Relaxed surfaces of CaPb3W4O16 (P-4)

Miller indices refer to the conventional cell with roughly a = 5.4 Å, c = 11.9 Å. A slab's termination, or an adsorbate's site, needn't be the most stable one. Unless it was free, the lattice is the bulk crystal's, which may come from another functional.

A (001) slab (1 Ca, 16 O, 3 Pb and 4 W atoms), relaxed in r2SCAN with the first 8 atoms held:
24
Lattice="5.4195 0 0 0 5.4195 0 0 0 25.7955" pbc="T T F"
W 0 0 11.359
Ca 2.71 2.71 11.359
O 0.862 1.231 12.329
O 4.558 4.189 12.329
O 3.483 1.314 13.214
O 1.937 4.106 13.214
W 2.71 0 14.167
Pb 0 2.71 14.282
O 4.631 1.554 7.632
O 0.788 3.866 7.632
Pb 2.71 0 8.53
W 0 2.71 8.68
O 1.338 1.823 9.578
O 4.082 3.596 9.578
O 4.17 0.883 10.408
O 1.249 4.536 10.408
O 1.452 0.749 15.198
O 3.968 4.671 15.198
O 4.021 1.859 16.232
O 1.398 3.56 16.232
Pb 0 0 17.172
W 2.71 2.71 17.168
O 1.905 1.522 18.174
O 3.514 3.898 18.174

A (101) slab (3 Ca, 48 O, 9 Pb and 12 W atoms), relaxed in r2SCAN with the first 24 atoms held:
72
Lattice="5.4195 0 0 0 13.0665 0 0 0 28.6014" pbc="T T F"
Pb 0 3.162 12.441
Ca 2.71 9.695 12.441
O 4.106 11.703 12.507
O 1.463 5.372 12.646
O 0.731 0.648 12.903
O 3.483 7.428 12.942
O 3.457 1.679 13.327
O 0.862 8.198 13.384
W 0 12.25 13.606
W 2.71 6.015 13.742
O 1.314 11.062 13.914
O 3.957 4.766 13.976
O 4.189 9.812 14.525
O 1.42 3.241 14.635
W 2.71 2.038 14.907
W 0 8.571 14.907
O 4.689 12.68 15.172
O 1.937 6.338 15.333
O 4.558 7.177 15.624
O 1.963 0.609 15.673
O 3.999 2.621 15.994
O 1.231 9.097 16.094
Pb 2.71 11.231 16.12
Pb 0 4.787 16.16
O 4.274 0.691 7.515
O 1.637 7.525 7.628
Pb 0.004 5.396 7.689
O 0.601 2.987 7.912
Ca 2.808 11.909 7.945
O 3.465 9.714 8.041
O 3.471 4.038 8.409
O 0.872 10.531 8.494
W 5.406 1.487 8.624
W 2.776 8.232 8.752
O 1.397 0.384 8.873
O 4.091 6.992 8.945
O 1.283 5.441 9.633
O 4.217 12.05 9.721
W 2.658 4.297 9.952
W 0.028 10.778 10.02
O 4.627 1.851 10.206
O 1.955 8.495 10.346
O 1.936 2.837 10.685
O 4.584 9.363 10.724
O 3.888 4.909 11.077
Pb 2.734 0.48 11.209
Pb 0.005 7.074 11.224
O 1.281 11.312 11.179
Pb 5.373 0.869 17.383
Ca 2.658 7.418 17.361
O 4.15 9.395 17.4
O 1.575 3.037 17.524
O 0.652 11.511 17.821
O 3.438 5.173 17.855
O 0.787 6.104 18.269
O 3.395 12.618 18.314
W 5.408 10.01 18.516
W 2.759 3.708 18.659
O 1.381 8.888 18.88
O 4.065 2.475 18.958
O 3.903 7.487 19.486
O 1.174 0.914 19.675
W 5.248 6.304 19.779
W 2.569 12.836 19.894
O 4.575 10.315 20.031
O 1.828 3.937 20.144
O 4.545 4.778 20.383
O 1.956 11.293 20.523
Pb 5.33 2.527 20.919
Pb 2.608 8.997 20.856
O 0.841 7.003 21.022
O 3.667 0.493 21.055

A (112) slab (4 Ca, 64 O, 12 Pb and 16 W atoms), relaxed in r2SCAN with the first 43 atoms held:
96
Lattice="7.6643 0 0 0 14.1458 0 0 0 28.2982" pbc="T T F"
O 5.272 0.227 11.722
O 5.312 7.242 11.832
O 3.449 2.45 11.899
O 3.571 9.535 11.859
O 2.352 6.96 12.27
O 2.392 13.957 12.367
W 5.748 11.316 12.488
Pb 0 0.844 12.577
W 3.832 0.844 12.577
Pb 1.916 4.422 12.603
Ca 0 7.917 12.577
W 3.832 7.917 12.577
Pb 1.916 11.412 12.55
W 5.748 4.518 12.665
O 7.147 12.388 12.745
O 7.224 5.527 12.861
O 6.131 9.715 13.211
O 6.113 2.886 13.277
O 4.35 11.992 13.358
O 4.273 5.113 13.504
O 1.534 9.237 13.952
O 1.551 2.325 14.147
O 4.216 0.889 14.319
O 4.093 7.931 14.346
O 1.44 12.296 14.943
O 7.281 0.373 15.12
O 1.48 5.166 15.052
O 7.403 7.458 15.08
O 6.185 4.883 15.491
O 6.225 11.88 15.588
W 1.916 9.239 15.709
Pb 5.748 2.345 15.824
W 0 5.841 15.798
Ca 3.832 5.841 15.798
Pb 5.748 9.336 15.771
W 0 12.914 15.798
Pb 3.832 12.914 15.798
W 1.916 2.442 15.886
O 3.315 10.311 15.966
O 3.392 3.451 16.082
O 2.299 7.638 16.432
O 2.281 0.81 16.498
O 0.518 9.916 16.579
O 1.818 13.417 7.687
O 1.706 6.427 7.823
O 1.393 2.376 8.586
O 1.436 9.353 8.71
O 7.241 4.58 8.831
O 7.474 11.666 8.883
O 6.097 9.097 9.018
O 6.172 1.898 9.11
Pb 3.645 2.867 9.418
W 7.603 2.959 9.413
W 7.621 9.998 9.433
W 1.964 13.504 9.387
Pb 5.919 13.599 9.415
W 1.921 6.603 9.506
Pb 5.88 6.558 9.452
Ca 3.746 9.896 9.55
O 3.315 0.517 9.711
O 3.393 7.636 9.736
O 2.556 11.905 9.991
O 2.371 4.964 10.113
O 0.398 14.068 10.184
O 0.325 7.138 10.289
O 5.364 11.329 10.735
O 5.363 4.436 10.932
O 0.337 2.954 11.168
O 0.258 9.959 11.214
O 0.4 3.025 16.658
O 5.461 7.125 17.123
O 5.442 0.207 17.25
O 0.408 12.941 17.536
O 0.324 5.846 17.555
O 3.398 5.406 18.119
O 5.289 3.136 18.242
O 5.399 10.333 18.161
O 3.283 12.418 18.274
O 2.213 2.795 18.653
O 2.452 9.67 18.672
Ca 7.466 3.697 18.799
W 3.725 3.805 18.883
W 5.894 7.148 18.882
W 3.814 10.829 18.942
Pb 7.533 10.786 18.917
W 5.778 0.316 19.014
Pb 2.009 0.373 18.986
Pb 2.129 7.352 18.971
O 7.269 8.278 19.156
O 7.206 1.386 19.324
O 6.262 5.555 19.569
O 6.151 12.853 19.619
O 4.46 7.794 19.687
O 4.273 0.884 19.777
O 3.818 4.093 20.565
O 3.99 11.004 20.632

A (113) slab (4 Ca, 64 O, 12 Pb and 16 W atoms), relaxed in r2SCAN with the first 46 atoms held:
96
Lattice="7.6643 0 0 3.8321 16.5387 0 0 0 28.683" pbc="T T F"
Pb 9.58 16.325 11.913
W 5.748 16.407 11.993
O 6.185 2.341 12.081
O 7.403 4.946 12.179
O 6.113 14.688 12.276
O 3.392 0.82 12.381
Ca 3.832 3.22 12.568
W 7.664 3.22 12.568
O 0.44 0.288 12.931
O 4.216 12.526 12.908
O 9.104 9.718 12.987
O 9.215 13.968 13.02
W 1.916 6.571 13.143
Pb 5.748 6.653 13.223
O 2.299 4.859 13.541
O 6.225 9.185 13.539
O 3.315 7.572 13.604
O 7.281 11.864 13.593
Pb 3.832 10.157 13.946
W 7.664 10.157 13.946
O 8.182 7.065 14.128
O 5.366 4.247 14.174
O 7.925 2.889 14.307
O 5.312 0.039 14.461
Pb 5.748 13.661 14.668
W 9.58 13.744 14.748
O 6.185 16.216 14.836
O 3.571 2.282 14.934
O 9.945 12.024 15.03
O 11.056 14.695 15.136
W 3.832 0.556 15.323
Ca 7.664 0.556 15.323
O 5.272 7.054 15.742
O 8.048 9.862 15.663
O 8.105 14.163 15.686
O 5.383 11.304 15.775
W 5.748 3.907 15.898
Pb 1.916 3.99 15.978
O 6.131 2.196 16.296
O 2.392 6.521 16.294
O 3.449 9.2 16.348
O 7.147 4.908 16.359
W 3.832 7.493 16.7
Pb 7.664 7.493 16.7
O 1.534 1.583 16.929
O 4.35 4.401 16.883
O 5.202 2.62 7.657
O 5.616 9.514 8.819
O 5.267 5.255 9.087
Pb 1.852 2.518 9.284
W 5.607 2.597 9.321
O 2.184 4.984 9.346
O 7.253 3.425 9.607
O 3.605 7.471 9.614
O 5.856 0.893 9.68
W 3.758 5.747 9.894
Ca 7.561 5.7 9.962
O 4.057 3.05 10.242
O 1.654 0.162 10.286
O 5.222 12.423 10.267
W 5.801 9.285 10.501
Pb 9.756 9.358 10.569
O 10.006 11.841 10.742
O 6.394 7.604 10.775
O 3.395 14.548 10.936
O 7.156 10.371 11.028
Pb 7.471 12.696 11.218
W 3.774 12.851 11.199
O 9.178 6.931 11.431
O 4.236 9.642 11.399
O 1.471 2.729 11.658
O 4.062 5.509 11.654
O 4.128 0.243 17.053
O 5.286 13.985 17.241
Pb 9.709 11.16 17.422
W 5.777 11.034 17.498
O 11.031 16.217 17.522
O 9.897 13.537 17.624
O 6.17 9.334 17.735
Ca 7.459 14.407 17.889
O 7.214 12.035 17.98
W 3.732 14.52 18.007
O 1.674 4.403 18.436
O 4.089 7.133 18.404
O 4.285 11.433 18.39
W 2.083 1.284 18.625
Pb 6.007 1.436 18.771
O 7.39 6.473 18.903
O 6.286 3.781 18.986
O 6.255 16.123 18.982
O 3.518 2.302 19.058
Pb 3.913 4.728 19.246
W 7.79 4.807 19.325
O 0.683 1.772 19.59
O 3.842 14.525 19.713
O 8.155 4.805 20.999
